Relaxed surfaces of AgSi2P3 (Cmc21)

Miller indices refer to the conventional cell with roughly a = 11.2 Å, b = 6.5 Å, c = 6.2 Å. A slab's termination, or an adsorbate's site, needn't be the most stable one. Unless it was free, the lattice is the bulk crystal's, which may come from another functional.

A (010) slab (8 Ag, 24 P and 16 Si atoms), relaxed in r2SCAN+rVV10:
48
Lattice="6.2307 0 0 0 11.2935 0 0 0 25.4779" pbc="T T F"
P 2.279 2.065 7.057
P 2.279 9.228 7.057
P 2.639 5.647 7.305
P 5.332 0 7.684
Ag 0.262 5.647 7.767
Si 0.33 1.779 7.892
Si 0.33 9.514 7.892
Ag 2.982 0 8.37
P 5.336 3.594 8.439
Si 2.984 3.727 8.388
Si 2.984 7.566 8.388
P 5.336 7.699 8.439
Ag 6.077 0 10.193
P 2.215 3.627 10.536
Si 6.152 3.797 10.537
Si 6.152 7.496 10.537
P 2.215 7.666 10.536
P 2.329 0 10.747
P 5.531 5.647 11.534
P 5.332 1.972 11.642
Ag 3.107 5.647 11.587
P 5.332 9.321 11.642
Si 3.016 1.859 11.704
Si 3.016 9.434 11.704
Si 6.132 1.859 13.773
P 2.216 1.972 13.836
P 2.216 9.321 13.836
Si 6.132 9.434 13.773
P 2.415 5.647 13.944
Ag 6.222 5.647 13.891
P 5.445 0 14.731
P 5.331 3.627 14.942
Si 3.036 3.797 14.94
Si 3.036 7.496 14.94
P 5.331 7.666 14.942
Ag 2.962 0 15.285
P 2.22 3.594 17.039
P 2.22 7.699 17.039
Ag 6.097 0 17.108
Si 6.1 3.727 17.09
Si 6.1 7.566 17.09
Si 3.445 1.779 17.586
Si 3.445 9.514 17.586
Ag 3.378 5.647 17.711
P 2.217 0 17.794
P 5.754 5.647 18.173
P 5.395 2.065 18.421
P 5.395 9.228 18.421
